Relaxed structures from a DFT study of PCl3 adsorbed on bare α-Al2O3(0001)

They can include metastable forms and reference structures, such as a clean host or a free molecule. Learned potentials proposed many of the starting structures, and made any amorphous part.

A slab (Al56Cl3O84P), relaxed in r2SCAN+rVV10 with the first 35 atoms held:
144
Lattice="12.5758 0 0 -6.2879 10.891 0 0 0 28" pbc="T T F"
Al 0.001 0 5
Al 8.085 1.556 5
Al 3.594 3.112 5
Al -0.897 4.668 5
Al 7.187 6.224 5
Al 2.696 7.78 5
Al -1.796 9.335 5
O 11.002 0.59 5.137
O 1.299 1.069 5.137
O 3.871 1.453 5.137
O 6.511 2.146 5.137
O 9.383 2.625 5.137
O -0.621 3.009 5.137
O 2.019 3.702 5.137
O 4.892 4.181 5.137
O 7.464 4.565 5.137
O -2.472 5.258 5.137
O 0.401 5.737 5.137
O 2.972 6.121 5.137
O 5.612 6.814 5.137
O -4.091 7.293 5.137
O -1.519 7.677 5.137
O 1.121 8.369 5.137
O 3.994 8.848 5.137
O 6.565 9.233 5.137
O -3.37 9.925 5.137
O -0.498 10.404 5.137
O 2.074 10.789 5.137
Al 5.391 1.038 6.002
Al 0.899 2.594 6.002
Al 8.984 4.149 6.002
Al 4.492 5.705 6.002
Al 0.001 7.261 6.002
Al -4.49 8.817 6.002
Al 3.594 10.373 6.002
Al 2.685 0.521 6.274
Al 10.782 2.076 6.287
Al 6.296 3.638 6.285
Al 1.796 5.193 6.285
Al -2.698 6.731 6.279
Al 5.391 8.297 6.285
Al 0.908 9.851 6.285
O 4.292 0.05 7.296
O 6.788 0.558 7.304
O 9.6 0.933 7.279
O -0.207 1.624 7.269
O 2.322 2.122 7.288
O 5.09 2.482 7.288
O 7.857 3.153 7.297
O 10.381 3.677 7.276
O 0.623 4.053 7.288
O 3.367 4.744 7.276
O 5.89 5.223 7.271
O 8.693 5.587 7.268
O -1.108 6.302 7.282
O 1.402 6.805 7.287
O 4.203 7.16 7.281
O 6.971 7.836 7.273
O -3.099 8.32 7.26
O -0.285 8.746 7.305
O 2.48 9.403 7.283
O 4.993 9.897 7.271
O -4.766 10.268 7.272
Al -1.836 9.278 8.136
Al 8.117 1.542 8.203
Al 3.586 3.159 8.172
Al -0.903 4.681 8.18
Al 7.189 6.209 8.176
Al 2.706 7.795 8.189
Al 6.283 10.889 8.16
Al 5.388 1.045 8.496
Al 0.886 2.622 8.609
Al 8.993 4.151 8.602
Al 4.496 5.729 8.599
Al 0.03 7.27 8.61
Al -4.523 8.778 8.604
Al 3.616 10.376 8.606
O 1.129 0.981 9.413
O -0.626 3.242 9.441
O 4.698 4.091 9.444
O 8.321 7.167 9.434
O 6.572 9.469 9.435
O -3.139 9.795 9.408
O 8.395 0.112 9.486
O 11.204 0.493 9.469
O 3.885 1.606 9.538
O 6.616 1.992 9.541
O 9.199 2.521 9.484
O 2.227 3.543 9.523
O 7.471 4.768 9.467
O -2.288 5.165 9.475
O 0.237 5.648 9.475
O 2.976 6.334 9.486
O 5.8 6.708 9.459
O -1.481 7.935 9.469
O 1.303 8.293 9.506
O 3.826 8.755 9.483
O -0.71 10.486 9.704
Al 2.626 0.42 10.205
Al 10.857 2.085 10.488
Al 6.308 3.682 10.494
Al 1.798 5.182 10.514
Al -2.706 6.763 10.495
Al 5.44 8.315 10.484
Al 0.972 9.865 10.575
Al 0.04 0.015 10.763
Al 8.179 1.565 10.819
Al 3.608 3.152 10.773
Al -0.864 4.671 10.756
Al 7.209 6.268 10.759
Al 2.728 7.778 10.772
Al -1.803 9.291 10.785
Al 5.527 1.068 11.098
O 5.138 2.692 11.515
O 6.838 7.801 11.548
O -4.663 10.434 11.492
O 7.037 0.467 11.645
O 9.694 1.138 11.648
O -0.283 1.569 11.562
O 7.728 3.109 11.611
O -1.989 3.571 11.628
O 0.655 4.213 11.588
O 3.223 4.652 11.648
O 6.082 5.146 11.621
O 8.721 5.818 11.622
O -1.277 6.214 11.608
O 1.584 6.687 11.642
O 4.246 7.371 11.631
O -2.963 8.269 11.585
O 5.221 9.803 11.633
O 4.073 0.134 11.725
O -0.279 8.931 11.661
O 2.359 9.303 11.667
Al 9.019 4.173 11.841
O 2.514 1.989 11.908
Al 4.518 5.724 11.869
Al 0.014 7.271 11.866
Al 3.655 10.373 11.88
Al -4.505 8.798 12.245
Al 0.783 2.674 12.358
P 3.073 0.782 12.984
Cl 4.516 1.72 14.14
Cl -4.551 8.789 14.364
Cl 0.795 2.635 14.468

A slab (Al56Cl3O84P), relaxed in r2SCAN+rVV10 with the first 35 atoms held:
144
Lattice="12.5758 0 0 -6.2879 10.891 0 0 0 28" pbc="T T F"
Al 0.001 0 5
Al 8.085 1.556 5
Al 3.594 3.112 5
Al -0.897 4.668 5
Al 7.187 6.224 5
Al 2.696 7.78 5
Al -1.796 9.335 5
O 11.002 0.59 5.137
O 1.299 1.069 5.137
O 3.871 1.453 5.137
O 6.511 2.146 5.137
O 9.383 2.625 5.137
O -0.621 3.009 5.137
O 2.019 3.702 5.137
O 4.892 4.181 5.137
O 7.464 4.565 5.137
O -2.472 5.258 5.137
O 0.401 5.737 5.137
O 2.972 6.121 5.137
O 5.612 6.814 5.137
O -4.091 7.293 5.137
O -1.519 7.677 5.137
O 1.121 8.369 5.137
O 3.994 8.848 5.137
O 6.565 9.233 5.137
O -3.37 9.925 5.137
O -0.498 10.404 5.137
O 2.074 10.789 5.137
Al 5.391 1.038 6.002
Al 0.899 2.594 6.002
Al 8.984 4.149 6.002
Al 4.492 5.705 6.002
Al 0.001 7.261 6.002
Al -4.49 8.817 6.002
Al 3.594 10.373 6.002
Al 2.688 0.529 6.279
Al 10.777 2.067 6.287
Al 6.291 3.628 6.287
Al 1.804 5.178 6.278
Al -2.701 6.74 6.284
Al 5.394 8.299 6.281
Al 0.905 9.862 6.287
O 4.265 0.092 7.267
O 6.782 0.552 7.279
O 9.588 0.92 7.272
O -0.214 1.62 7.282
O 2.297 2.126 7.282
O 5.102 2.493 7.279
O 7.869 3.17 7.276
O 10.381 3.664 7.278
O 0.609 4.059 7.286
O 3.379 4.73 7.271
O 5.894 5.229 7.27
O 8.709 5.6 7.281
O -1.099 6.28 7.299
O 1.399 6.782 7.293
O 4.217 7.16 7.262
O 6.987 7.839 7.27
O -3.048 8.334 7.306
O -0.314 8.698 7.31
O 2.468 9.384 7.284
O 4.994 9.891 7.277
O -4.766 10.258 7.277
Al -0.914 4.634 8.14
Al -1.808 9.428 8.149
Al 8.085 1.549 8.184
Al 3.599 3.119 8.179
Al 7.19 6.216 8.174
Al 2.731 7.778 8.171
Al 6.286 10.884 8.179
Al 0.017 7.24 8.523
Al 5.39 1.06 8.606
Al 0.909 2.567 8.625
Al 8.962 4.124 8.633
Al 4.532 5.696 8.58
Al -4.496 8.819 8.587
Al 3.59 10.381 8.604
O 1.125 0.929 9.443
O 9.208 2.494 9.446
O 7.444 4.784 9.443
O 3.02 6.346 9.412
O 8.3 7.195 9.441
O 8.356 0.098 9.475
O 11.178 0.474 9.475
O 3.857 1.662 9.471
O 6.678 2.035 9.465
O -0.6 3.222 9.48
O 2.174 3.623 9.475
O 4.693 4.081 9.476
O -2.262 5.163 9.466
O 5.8 6.705 9.468
O 1.244 8.231 9.511
O 3.8 8.745 9.47
O 6.574 9.428 9.468
O -3.15 9.752 9.48
O -0.705 10.281 9.457
O 0.225 5.622 9.582
O -1.348 7.661 9.746
Al 1.908 5.24 10.364
Al -2.825 6.707 10.418
Al 2.675 0.54 10.496
Al 10.77 2.058 10.526
Al 6.291 3.622 10.491
Al 5.414 8.286 10.476
Al 0.9 9.898 10.515
Al -0.956 4.555 10.678
Al 0.006 0.011 10.755
Al 8.093 1.599 10.768
Al 3.545 3.096 10.775
Al 7.186 6.169 10.777
Al 2.728 7.801 10.772
Al -1.79 9.349 10.82
Al 0.002 7.3 11.189
O 1.573 6.647 11.483
O 6.95 0.484 11.62
O 9.598 1.128 11.636
O -0.375 1.539 11.591
O 2.386 2.022 11.579
O 5.077 2.7 11.63
O 7.695 3.12 11.565
O 10.467 3.577 11.578
O 3.151 4.645 11.608
O 6.038 5.106 11.632
O 8.747 5.74 11.558
O 4.229 7.339 11.62
O 6.812 7.723 11.614
O -2.908 8.172 11.622
O -0.253 8.939 11.63
O 2.318 9.319 11.62
O 5.176 9.772 11.616
O -4.757 10.441 11.615
O -2.2 10.883 11.637
Al 5.384 1.06 11.877
Al 4.472 5.683 11.859
Al -4.477 8.788 11.853
Al 3.614 10.376 11.854
O 0.446 4.163 12.03
O -1.022 6.011 11.956
Al 8.93 4.13 12.267
Al 0.903 2.385 12.395
P -0.462 4.979 13.205
Cl 0.869 6.174 14.234
Cl 8.822 4.186 14.385
Cl 0.972 2.299 14.507

A slab (Al56Cl3O84P), relaxed in r2SCAN+rVV10 with the first 35 atoms held:
144
Lattice="12.5758 0 0 -6.2879 10.891 0 0 0 28" pbc="T T F"
Al 0.001 0 5
Al 8.085 1.556 5
Al 3.594 3.112 5
Al -0.897 4.668 5
Al 7.187 6.224 5
Al 2.696 7.78 5
Al -1.796 9.335 5
O 11.002 0.59 5.137
O 1.299 1.069 5.137
O 3.871 1.453 5.137
O 6.511 2.146 5.137
O 9.383 2.625 5.137
O -0.621 3.009 5.137
O 2.019 3.702 5.137
O 4.892 4.181 5.137
O 7.464 4.565 5.137
O -2.472 5.258 5.137
O 0.401 5.737 5.137
O 2.972 6.121 5.137
O 5.612 6.814 5.137
O -4.091 7.293 5.137
O -1.519 7.677 5.137
O 1.121 8.369 5.137
O 3.994 8.848 5.137
O 6.565 9.233 5.137
O -3.37 9.925 5.137
O -0.498 10.404 5.137
O 2.074 10.789 5.137
Al 5.391 1.038 6.002
Al 0.899 2.594 6.002
Al 8.984 4.149 6.002
Al 4.492 5.705 6.002
Al 0.001 7.261 6.002
Al -4.49 8.817 6.002
Al 3.594 10.373 6.002
Al 2.694 0.52 6.288
Al 10.776 2.07 6.285
Al 6.29 3.631 6.285
Al 1.801 5.176 6.275
Al -2.703 6.745 6.285
Al 5.402 8.3 6.279
Al 0.897 9.863 6.285
O 4.275 0.067 7.279
O 6.788 0.558 7.283
O 9.576 0.923 7.287
O -0.227 1.625 7.288
O 2.293 2.12 7.269
O 5.103 2.487 7.27
O 7.868 3.171 7.281
O 10.378 3.655 7.276
O 0.596 4.062 7.288
O 3.373 4.741 7.272
O 5.899 5.23 7.273
O 8.702 5.601 7.271
O -1.099 6.279 7.289
O 1.406 6.804 7.296
O 4.226 7.159 7.26
O 6.986 7.846 7.268
O -3.064 8.339 7.297
O -0.282 8.71 7.304
O 2.451 9.382 7.304
O 4.979 9.892 7.282
O -4.78 10.264 7.276
Al 2.765 7.773 8.137
Al 8.067 1.558 8.189
Al 3.599 3.108 8.16
Al -0.935 4.637 8.171
Al 7.199 6.233 8.176
Al -1.798 9.37 8.203
Al 6.281 10.881 8.18
Al -0.004 7.255 8.496
Al 5.377 1.054 8.606
Al 0.882 2.568 8.609
Al 8.961 4.14 8.599
Al 4.543 5.697 8.605
Al -4.497 8.824 8.602
Al 3.573 10.393 8.61
O 1.101 0.948 9.441
O 2.181 3.599 9.414
O 4.685 4.068 9.435
O -2.297 5.135 9.443
O 2.97 6.386 9.409
O 5.803 6.734 9.434
O 8.338 0.093 9.506
O 11.161 0.493 9.475
O 3.854 1.676 9.468
O 6.676 2.048 9.483
O 9.197 2.522 9.486
O -0.587 3.269 9.523
O 7.462 4.78 9.459
O 0.262 5.675 9.54
O 8.306 7.198 9.467
O -1.438 7.845 9.54
O 3.752 8.753 9.469
O 6.555 9.438 9.475
O -3.188 9.817 9.484
O -0.699 10.325 9.486
O 1.158 8.144 9.704
Al 1.919 5.175 10.208
Al 2.649 0.58 10.488
Al 10.785 2.078 10.515
Al 6.251 3.664 10.484
Al -2.748 6.733 10.493
Al 5.379 8.278 10.495
Al 0.854 9.911 10.575
Al 12.558 0.028 10.755
Al 8.072 1.584 10.772
Al 3.563 3.138 10.763
Al -0.939 4.661 10.773
Al 7.139 6.221 10.759
Al 2.739 7.796 10.785
Al -1.849 9.411 10.82
Al -0.092 7.362 11.098
O 3.18 4.747 11.493
O 5.997 5.132 11.548
O -1.306 6.215 11.515
O 4.051 0.046 11.649
O 9.588 1.14 11.642
O -0.381 1.572 11.588
O 2.379 2.081 11.562
O 5.072 2.731 11.633
O 7.665 3.103 11.631
O -2.045 3.576 11.648
O 8.674 5.806 11.621
O 4.204 7.302 11.585
O 6.772 7.755 11.622
O -2.961 8.25 11.611
O -0.327 8.97 11.644
O 5.141 9.79 11.608
O -4.791 10.495 11.629
O 6.936 0.502 11.667
O 1.443 6.571 11.728
O 2.288 9.296 11.661
Al -4.528 8.836 11.841
Al 5.361 1.089 11.881
Al 8.955 4.162 11.87
O 0.618 4.294 11.906
Al 3.58 10.379 11.866
Al 4.517 5.703 12.244
Al 0.889 2.453 12.357
P 1.382 5.381 12.986
Cl -0.155 6.157 14.141
Cl 4.556 5.675 14.363
Cl 0.918 2.484 14.467

A slab (Al56Cl3O84P), relaxed in r2SCAN+rVV10 with the first 35 atoms held:
144
Lattice="12.5758 0 0 -6.2879 10.891 0 0 0 28" pbc="T T F"
Al 0.001 0 5
Al 8.085 1.556 5
Al 3.594 3.112 5
Al -0.897 4.668 5
Al 7.187 6.224 5
Al 2.696 7.78 5
Al -1.796 9.335 5
O 11.002 0.59 5.137
O 1.299 1.069 5.137
O 3.871 1.453 5.137
O 6.511 2.146 5.137
O 9.383 2.625 5.137
O -0.621 3.009 5.137
O 2.019 3.702 5.137
O 4.892 4.181 5.137
O 7.464 4.565 5.137
O -2.472 5.258 5.137
O 0.401 5.737 5.137
O 2.972 6.121 5.137
O 5.612 6.814 5.137
O -4.091 7.293 5.137
O -1.519 7.677 5.137
O 1.121 8.369 5.137
O 3.994 8.848 5.137
O 6.565 9.233 5.137
O -3.37 9.925 5.137
O -0.498 10.404 5.137
O 2.074 10.789 5.137
Al 5.391 1.038 6.002
Al 0.899 2.594 6.002
Al 8.984 4.149 6.002
Al 4.492 5.705 6.002
Al 0.001 7.261 6.002
Al -4.49 8.817 6.002
Al 3.594 10.373 6.002
Al 2.702 0.514 6.284
Al 10.77 2.076 6.287
Al 6.297 3.632 6.287
Al 1.801 5.197 6.279
Al -2.696 6.745 6.281
Al 5.386 8.286 6.279
Al 0.9 9.857 6.287
O 4.272 0.074 7.281
O 6.796 0.562 7.276
O 9.607 0.93 7.279
O -0.188 1.603 7.31
O 2.299 2.131 7.299
O 5.112 2.491 7.278
O 7.885 3.176 7.272
O 10.403 3.668 7.285
O 0.615 4.043 7.293
O 3.368 4.721 7.286
O 5.892 5.228 7.282
O 8.701 5.602 7.277
O -1.122 6.295 7.262
O 1.402 6.785 7.271
O 4.198 7.149 7.283
O 6.975 7.858 7.278
O -3.094 8.355 7.27
O -0.288 8.713 7.27
O 2.479 9.395 7.279
O 4.976 9.872 7.267
O -4.793 10.307 7.306
Al 3.632 3.114 8.139
Al 6.216 10.835 8.15
Al 8.092 1.559 8.184
Al -0.914 4.7 8.171
Al 7.195 6.225 8.179
Al 2.687 7.78 8.179
Al -1.79 9.342 8.174
Al 0.91 2.617 8.522
Al 5.423 1.031 8.633
Al 8.979 4.142 8.604
Al 4.51 5.727 8.625
Al -0.011 7.3 8.58
Al -4.49 8.811 8.588
Al 3.575 10.361 8.606
O 6.712 2.059 9.446
O 0.182 5.666 9.412
O 5.821 6.734 9.444
O -3.193 9.813 9.442
O -0.678 10.278 9.444
O 8.374 0.098 9.465
O 11.213 0.473 9.457
O 3.848 1.683 9.465
O 9.214 2.52 9.475
O -0.561 3.184 9.513
O 4.697 4.092 9.48
O 7.476 4.775 9.475
O -2.286 5.142 9.47
O 2.963 6.295 9.475
O 8.312 7.203 9.468
O -1.519 7.894 9.468
O 1.307 8.247 9.476
O 3.82 8.733 9.472
O 6.605 9.51 9.481
O 2.204 3.606 9.584
O 1.227 1.223 9.744
Al 2.792 0.424 10.42
Al 1.695 5.257 10.364
Al 10.742 2.053 10.516
Al 6.309 3.63 10.526
Al -2.695 6.769 10.476
Al 5.383 8.27 10.497
Al 0.906 9.861 10.492
Al 3.721 3.117 10.678
Al 8.044 1.542 10.769
Al -0.933 4.686 10.773
Al 7.175 6.223 10.755
Al 2.734 7.745 10.775
Al -1.748 9.362 10.778
Al 6.275 10.89 10.82
Al 0.864 2.578 11.185
O 0.644 4.264 11.484
O 4.131 0.037 11.559
O 6.926 0.436 11.565
O 9.582 1.109 11.621
O -0.426 1.536 11.629
O 5.145 2.608 11.578
O 7.7 3.08 11.636
O -2.041 3.571 11.621
O 6.043 5.129 11.59
O 8.712 5.82 11.616
O -1.284 6.217 11.62
O 1.589 6.63 11.609
O 4.244 7.278 11.58
O 6.812 7.774 11.615
O -2.907 8.262 11.614
O -0.253 8.9 11.632
O 2.311 9.27 11.63
O 5.151 9.768 11.637
O -4.724 10.51 11.623
Al 8.97 4.165 11.855
Al 0.03 7.255 11.86
Al -4.473 8.843 11.854
Al 3.578 10.356 11.878
O 2.491 2.332 11.954
O 3.358 4.528 12.031
Al 5.435 1 12.268
Al 4.671 5.812 12.396
P 3.104 3.333 13.205
Cl 1.402 3.885 14.233
Cl 5.445 0.877 14.385
Cl 4.716 5.906 14.507

A slab (Al56Cl3O84P), relaxed in r2SCAN+rVV10 with the first 35 atoms held:
144
Lattice="12.5758 0 0 -6.2879 10.891 0 0 0 28" pbc="T T F"
Al 0.001 0 5
Al 8.085 1.556 5
Al 3.594 3.112 5
Al -0.897 4.668 5
Al 7.187 6.224 5
Al 2.696 7.78 5
Al -1.796 9.335 5
O 11.002 0.59 5.137
O 1.299 1.069 5.137
O 3.871 1.453 5.137
O 6.511 2.146 5.137
O 9.383 2.625 5.137
O -0.621 3.009 5.137
O 2.019 3.702 5.137
O 4.892 4.181 5.137
O 7.464 4.565 5.137
O -2.472 5.258 5.137
O 0.401 5.737 5.137
O 2.972 6.121 5.137
O 5.612 6.814 5.137
O -4.091 7.293 5.137
O -1.519 7.677 5.137
O 1.121 8.369 5.137
O 3.994 8.848 5.137
O 6.565 9.233 5.137
O -3.37 9.925 5.137
O -0.498 10.404 5.137
O 2.074 10.789 5.137
Al 5.391 1.038 6.002
Al 0.899 2.594 6.002
Al 8.984 4.149 6.002
Al 4.492 5.705 6.002
Al 0.001 7.261 6.002
Al -4.49 8.817 6.002
Al 3.594 10.373 6.002
Al 2.696 0.519 6.272
Al 10.778 2.078 6.283
Al 6.293 3.631 6.284
Al 1.795 5.192 6.284
Al -2.696 6.739 6.283
Al 5.387 8.294 6.284
Al 0.904 9.853 6.283
O 4.277 0.063 7.286
O 6.793 0.555 7.286
O 9.599 0.93 7.279
O -0.215 1.621 7.277
O 2.3 2.116 7.286
O 5.105 2.489 7.277
O 7.875 3.173 7.272
O 10.383 3.677 7.271
O 0.615 4.05 7.286
O 3.371 4.737 7.28
O 5.888 5.226 7.279
O 8.692 5.597 7.271
O -1.112 6.292 7.279
O 1.403 6.788 7.285
O 4.201 7.156 7.285
O 6.966 7.844 7.286
O -3.091 8.338 7.276
O -0.277 8.717 7.28
O 2.483 9.395 7.284
O 4.994 9.886 7.28
O -4.778 10.269 7.286
Al 3.599 3.134 8.15
Al -1.779 9.32 8.149
Al 6.267 10.885 8.149
Al 8.099 1.564 8.175
Al -0.911 4.676 8.175
Al 7.187 6.208 8.175
Al 2.696 7.78 8.187
Al 5.441 1.042 8.599
Al 0.87 2.635 8.599
Al 8.983 4.15 8.593
Al 4.492 5.715 8.598
Al 0.009 7.257 8.598
Al -4.512 8.771 8.599
Al 3.586 10.368 8.598
O 1.102 0.966 9.436
O 3.878 1.676 9.436
O 6.712 2.052 9.445
O -0.64 3.232 9.445
O 8.302 7.165 9.445
O -3.182 9.806 9.435
O 8.366 0.103 9.469
O 11.188 0.476 9.465
O 9.21 2.53 9.475
O 2.21 3.542 9.513
O 4.699 4.077 9.465
O 7.467 4.763 9.475
O -2.303 5.156 9.475
O 0.22 5.638 9.469
O 2.975 6.319 9.492
O 5.788 6.707 9.469
O -1.513 7.896 9.465
O 1.291 8.268 9.492
O 3.821 8.753 9.492
O 6.609 9.478 9.513
O -0.732 10.319 9.513
Al 2.695 0.518 10.015
Al 10.8 2.085 10.473
Al 6.286 3.609 10.473
Al 1.783 5.166 10.503
Al -2.712 6.756 10.473
Al 5.416 8.298 10.502
Al 0.888 9.877 10.503
Al -0.009 0.018 10.743
Al 8.088 1.551 10.747
Al 3.613 3.112 10.744
Al -0.894 4.673 10.747
Al 7.181 6.225 10.747
Al -1.806 9.319 10.744
Al 2.695 7.78 10.771
O 6.939 0.463 11.581
O 9.621 1.132 11.607
O -0.337 1.544 11.567
O 5.099 2.633 11.568
O 7.687 3.074 11.63
O -2.012 3.565 11.63
O 0.622 4.223 11.581
O 3.193 4.597 11.647
O 6.051 5.106 11.607
O 8.7 5.811 11.63
O -1.298 6.211 11.607
O 1.563 6.675 11.634
O 4.218 7.352 11.635
O 6.813 7.764 11.58
O -2.964 8.272 11.568
O -0.309 8.94 11.647
O 2.305 9.313 11.635
O 5.203 9.803 11.647
O 4.029 0.112 11.74
O 2.382 1.881 11.742
O -4.613 10.461 11.738
Al 8.983 4.15 11.817
Al 4.482 5.691 11.832
Al -0.007 7.277 11.833
Al 3.611 10.372 11.833
Al 5.563 1.151 12.323
Al 0.714 2.688 12.322
Al -4.479 8.612 12.322
P 2.695 0.52 12.682
Cl 5.419 1.11 14.421
Cl 0.811 2.588 14.421
Cl -4.444 8.755 14.421

A slab (Al56Cl3O84P), relaxed in r2SCAN+rVV10 with the first 35 atoms held:
144
Lattice="12.5758 0 0 -6.2879 10.891 0 0 0 28" pbc="T T F"
Al 0.001 0 5
Al 8.085 1.556 5
Al 3.594 3.112 5
Al -0.897 4.668 5
Al 7.187 6.224 5
Al 2.696 7.78 5
Al -1.796 9.335 5
O 11.002 0.59 5.137
O 1.299 1.069 5.137
O 3.871 1.453 5.137
O 6.511 2.146 5.137
O 9.383 2.625 5.137
O -0.621 3.009 5.137
O 2.019 3.702 5.137
O 4.892 4.181 5.137
O 7.464 4.565 5.137
O -2.472 5.258 5.137
O 0.401 5.737 5.137
O 2.972 6.121 5.137
O 5.612 6.814 5.137
O -4.091 7.293 5.137
O -1.519 7.677 5.137
O 1.121 8.369 5.137
O 3.994 8.848 5.137
O 6.565 9.233 5.137
O -3.37 9.925 5.137
O -0.498 10.404 5.137
O 2.074 10.789 5.137
Al 5.391 1.038 6.002
Al 0.899 2.594 6.002
Al 8.984 4.149 6.002
Al 4.492 5.705 6.002
Al 0.001 7.261 6.002
Al -4.49 8.817 6.002
Al 3.594 10.373 6.002
Al 2.703 0.527 6.275
Al 10.773 2.084 6.279
Al 6.289 3.628 6.288
Al 1.797 5.187 6.286
Al -2.692 6.733 6.285
Al 5.384 8.292 6.286
Al 0.905 9.852 6.285
O 4.271 0.041 7.288
O 6.792 0.547 7.288
O 9.606 0.922 7.283
O -0.227 1.636 7.26
O 2.294 2.107 7.272
O 5.104 2.481 7.269
O 7.876 3.175 7.276
O 10.375 3.682 7.268
O 0.608 4.049 7.273
O 3.381 4.732 7.27
O 5.891 5.224 7.279
O 8.684 5.624 7.297
O -1.115 6.291 7.271
O 1.406 6.784 7.281
O 4.21 7.155 7.283
O 6.972 7.847 7.304
O -3.089 8.356 7.288
O -0.268 8.716 7.276
O 2.499 9.387 7.286
O 5.023 9.879 7.305
O -4.796 10.262 7.296
Al -0.028 0.064 8.137
Al 8.099 1.555 8.181
Al 3.596 3.119 8.16
Al -0.911 4.674 8.176
Al 7.159 6.204 8.203
Al 2.704 7.763 8.189
Al -1.75 9.319 8.172
Al -4.482 8.815 8.495
Al 5.422 1.035 8.61
Al 0.882 2.641 8.605
Al 8.981 4.14 8.603
Al 4.485 5.685 8.607
Al 0.021 7.246 8.599
Al 3.588 10.344 8.61
O 1.072 0.935 9.409
O 3.88 1.645 9.413
O 6.716 2.035 9.441
O -0.646 3.214 9.434
O 2.221 3.579 9.435
O -1.499 7.89 9.444
O 8.367 0.084 9.475
O 11.207 0.428 9.469
O 9.212 2.513 9.476
O 4.708 4.055 9.468
O 7.467 4.778 9.484
O -2.299 5.15 9.467
O 0.217 5.628 9.459
O 2.976 6.313 9.483
O 5.783 6.679 9.486
O 8.301 7.28 9.542
O 1.305 8.26 9.486
O 3.837 8.73 9.506
O -3.246 9.836 9.54
O -0.739 10.304 9.523
O 6.742 9.378 9.702
Al 2.646 0.629 10.207
Al 10.805 2.075 10.496
Al 6.26 3.56 10.488
Al 1.788 5.136 10.484
Al -2.657 6.7 10.494
Al 0.896 9.856 10.515
Al 5.365 8.231 10.575
Al 12.543 0.029 10.786
Al 8.072 1.526 10.756
Al 3.588 3.071 10.763
Al -0.869 4.627 10.759
Al 7.149 6.14 10.82
Al 2.68 7.753 10.772
Al -1.767 9.303 10.774
Al -4.529 8.684 11.094
O 2.387 1.935 11.492
O 0.644 4.182 11.548
O -2.929 8.208 11.515
O 6.916 0.44 11.588
O 9.615 1.112 11.609
O -0.338 1.545 11.586
O 5.096 2.575 11.562
O 7.682 3.05 11.629
O -2.015 3.543 11.622
O 3.187 4.582 11.633
O 6.022 5.041 11.649
O 8.711 5.757 11.611
O -1.277 6.164 11.621
O 1.568 6.642 11.631
O 6.77 7.679 11.644
O -0.275 8.887 11.648
O 2.306 9.289 11.642
O 4.185 7.311 11.667
O 5.181 9.78 11.661
O -4.612 10.41 11.726
Al 8.987 4.107 11.841
Al 4.463 5.653 11.881
Al 0.006 7.229 11.87
Al 3.597 10.357 11.866
O -2.228 10.833 11.908
Al 0.892 2.616 12.245
Al 5.518 1.099 12.357
P 2.736 0.059 12.986
Cl -3.458 9.232 14.141
Cl 0.909 2.666 14.364
Cl 5.477 1.108 14.467
